Computed properties of TlVN2 (Fd-3m)

This crystal was built from CsVN2 (I-42d; itself a constructed crystal) by replacing Cs by Tl.

Structure relaxed by PBEsol in the program VASP. Relaxed separately: the hybrid HSE06 (VASP) and the machine-learned potential PET-MAD-S 1.6.

Computing times, on virtual CPUs of a shared Intel Xeon server
Method | k-points | One run
PBEsol (VASP) | 6×6×6 | 61 s on 1 CPU
r2SCAN (VASP) | 6×6×6 | 3.1 min on 1 CPU
B3LYP (VASP) | 3×3×3 | 1.9 min on 16 CPUs
HSE06 (VASP) | 3×3×3 | 3.7 min on 16 CPUs
PET-MAD-S 1.6 | n/a | under 1 s on 1 CPU
One run is the wall time to compute the 8-atom cell from scratch, at fixed geometry with those k-points, plus any analysis of its bands, orbitals and charges, which differs between methods. Semilocal runs correct the energies, forces and stresses of B3LYP (VASP) and HSE06 (VASP) for a coarse k-mesh, and a single run's time leaves them out.

A machine-learned potential finds that this structure, once disturbed, distorts and gains at least 34 meV per atom. Spin-orbit coupling is left out of the properties listed below, though the crystal holds Tl. The HSE06 k-mesh is coarse, which can put its gap about 0.05 eV off.

The crystal is cubic (Fd-3m). Its primitive cell in extended XYZ format, in Å:
8
Lattice="-2.8955 4.0948 -2.8955 2.8955 4.0948 2.8955 2.8955 -4.0948 -2.8955" pbc="T T T"
N 1.448 3.071 0
N 2.895 1.024 -1.448
N 1.448 -1.024 -2.895
N 0 5.119 -1.448
V 2.895 2.047 0
V 0 4.095 0
Tl 0 2.047 -2.895
Tl 0 0 0

Property | Method and value
Band gap (eV) | PBEsol gives 0.61, HSE06 gives 1.30
Formation energy (eV/atom) | PBEsol gives −0.386, HSE06 gives −0.397, PET-MAD-S 1.6 gives −0.476
Volume per atom (Å³) | PBEsol gives 17.17, HSE06 gives 17.13, PET-MAD-S 1.6 gives 17.34
Bulk modulus (GPa) | PBEsol gives 117, HSE06 gives 124, PET-MAD-S 1.6 gives 111
Harmonic-mean electron mass (m_e) | PBEsol gives 0.220
Shear modulus (GPa) | PBEsol gives 23, HSE06 gives 31, PET-MAD-S 1.6 gives 27

In PBEsol the gap is nearly direct; the valence edge is mainly N p; the conduction edge is mainly V d.

At 0 K, PBEsol finds it unstable, with imaginary vibration at the zone centre (down to 160i cm⁻¹).